Relaxed point defects in Pd5Al2Si (Pbam)

Each is one defect in a periodic cell, named by the atoms that it adds and removes. Nearby atoms may have rearranged, and its site needn't be the most stable one. Unless it was free, the lattice is the bulk crystal's, which may come from another functional.

One interstitial O atom (Al16OPd40Si8), relaxed in LDA with the lattice free:
65
Lattice="-5.3285 0.068 -8.0903 5.3285 -0.068 -8.0903 -5.1987 -10.1863 0" pbc="T T T"
Pd -3.466 -9.216 -14.153
Al -3.262 -6.717 -14.153
O -2.586 -5.09 -14.153
Al -1.909 -3.464 -14.153
Pd -1.705 -0.965 -14.153
Pd -5.185 -10.184 -12.139
Pd -1.933 -7.902 -12.145
Pd -4.593 -7.329 -12.149
Si -5.244 -5.016 -12.123
Pd -0.578 -2.852 -12.149
Pd -3.238 -2.279 -12.145
Pd -2.586 -5.09 -11.861
Pd -6.132 -6.117 -10.159
Pd 0.961 -4.064 -10.159
Pd -3.455 -9.194 -10.125
Al -5.936 -8.67 -10.126
Al -0.608 -8.738 -10.091
Al -3.278 -6.621 -10.085
Pd -0.803 -6.185 -10.058
Pd -4.368 -3.996 -10.058
Al -1.893 -3.559 -10.085
Al 0.765 -1.511 -10.126
Al -4.563 -1.442 -10.091
Pd -1.716 -0.987 -10.125
Pd -4.581 -7.411 -8.167
Pd -0.59 -2.77 -8.167
Pd -5.185 -10.184 -8.094
Si -2.541 -10.218 -8.09
Pd -10.513 -10.116 -8.078
Si -7.828 -10.149 -8.09
Pd -1.932 -7.922 -8.071
Pd -7.261 -7.834 -8.071
Pd 0.735 -7.397 -8.067
Si -5.255 -5.097 -8.093
Pd -2.586 -5.09 -8.058
Si 0.084 -5.084 -8.093
Pd -5.906 -2.784 -8.067
Pd -3.239 -2.259 -8.071
Pd 2.09 -2.347 -8.071
Pd -3.456 -9.18 -6.063
Al -5.943 -8.739 -6.063
Al -0.597 -8.713 -6.063
Al -3.319 -6.615 -6.063
Pd -5.888 -6.274 -6.063
Pd -0.831 -6.149 -6.063
Pd -4.34 -4.032 -6.063
Pd 0.717 -3.907 -6.063
Al -1.852 -3.566 -6.063
Al -4.574 -1.467 -6.063
Al 0.772 -1.442 -6.063
Pd -1.715 -1.001 -6.063
Pd -1.932 -7.922 -4.055
Pd -2.586 -5.09 -4.068
Pd -3.239 -2.259 -4.055
Pd -5.185 -10.184 -4.032
Si -2.541 -10.218 -4.036
Si -7.828 -10.149 -4.036
Pd -4.581 -7.411 -3.959
Si -5.255 -5.097 -4.033
Pd -0.59 -2.77 -3.959
Pd -3.455 -9.194 -2.001
Al -3.278 -6.621 -2.041
Al -1.893 -3.559 -2.041
Pd -1.716 -0.987 -2.001
Pd -2.586 -5.09 -0.265
